SnSbSe3 (R-3)

This crystal was derived from SiBiSe3 (R-3; itself a constructed crystal) by replacing Si by Sn, then replacing Bi by Sb.

Method
We optimised the atoms and lattice with plane-wave r2SCAN+D3(BJ) in VASP, keeping the symmetry. We then ran the hybrid HSE06+D3(BJ) (VASP) on the result. For comparison we relaxed it with rev-vdW-DF2 (VASP).

Computing times, on virtual CPUs of a shared Intel Xeon server
Method | k-points | One run
r2SCAN+D3(BJ) (VASP) | 4×4×4 | 2.4 min on 2 CPUs
rev-vdW-DF2 (VASP) | 4×4×4 | 3.1 min on 4 CPUs
r2SCAN+rVV10 (VASP) | 4×4×4 | 4.1 min on 2 CPUs
HSE06+D3(BJ) (VASP) | 2×2×2 | 4.9 min on 2 CPUs
r2SCAN0 (VASP) | 2×2×2 | 4.1 min on 2 CPUs
One run is the wall time to compute the 10-atom cell from scratch, at fixed geometry with those k-points, plus any analysis of its bands, orbitals and charges, which differs between methods.

Spin-orbit coupling is left out of the properties listed below, though the crystal holds Sb. Optical values are for the mean permittivity over polarisations, from direct transitions, broadened by 0.1 eV or more, and lack excitons, local fields and phonons. They have a k-mesh of their own (6×6×6), which can leave them a few per cent off. For HSE06+D3(BJ) they come from the transitions of r2SCAN+D3(BJ), all moved by the difference between the direct gaps, which can jump by a few tenths of an eV where that gap changes its k-point or its bands. The onset of absorption is not the band gap. In tests on known crystals, it was typically 23% too low in PBEsol and 8% too low in r2SCAN, but 9% too high with the hybrid HSE06. A review of the runs doubts the band gap and onset of strong absorption (10 per μm) from r2SCAN0 (VASP), as the run may have ended in a false, metastable or unconverged electronic or spin state.

Structure
The crystal is trigonal (R-3). Its primitive cell in fractional coordinates:
a, b, c = 7.951, 7.951, 7.951 Å; α, β, γ = 51.72°, 51.72°, 51.72°
Sn 0.5661 0.5661 0.5661
Sn 0.4339 0.4339 0.4339
Se 0.7624 0.0427 0.413
Se 0.2376 0.9573 0.587
Se 0.0427 0.413 0.7624
Se 0.9573 0.587 0.2376
Se 0.413 0.7624 0.0427
Se 0.587 0.2376 0.9573
Sb 0.8219 0.8219 0.8219
Sb 0.1781 0.1781 0.1781

Properties
Property | Method and value
Band gap (eV) | r2SCAN+D3(BJ) gives 0.05, HSE06+D3(BJ) gives 0.33, rev-vdW-DF2 gives 0.00
Formation energy (eV/atom) | r2SCAN+D3(BJ) gives −0.273, rev-vdW-DF2 gives −0.238
Volume per atom (Å³) | r2SCAN+D3(BJ) gives 28.62, rev-vdW-DF2 gives 28.35
Onset of strong absorption (10 per μm), in eV | r2SCAN+D3(BJ) gives 1.37, HSE06+D3(BJ) gives 1.56

The r2SCAN+D3(BJ) gap is so narrow that the bands may be crossed or inverted. The machine-learned potential PET-OMAD-S+D3(BJ) disagrees on the volume per atom, giving 25.47 Å³.

Stability
At 0 K, the machine-learned potential PET-OMAD-S+D3(BJ) finds no imaginary vibration in a supercell of 80 atoms.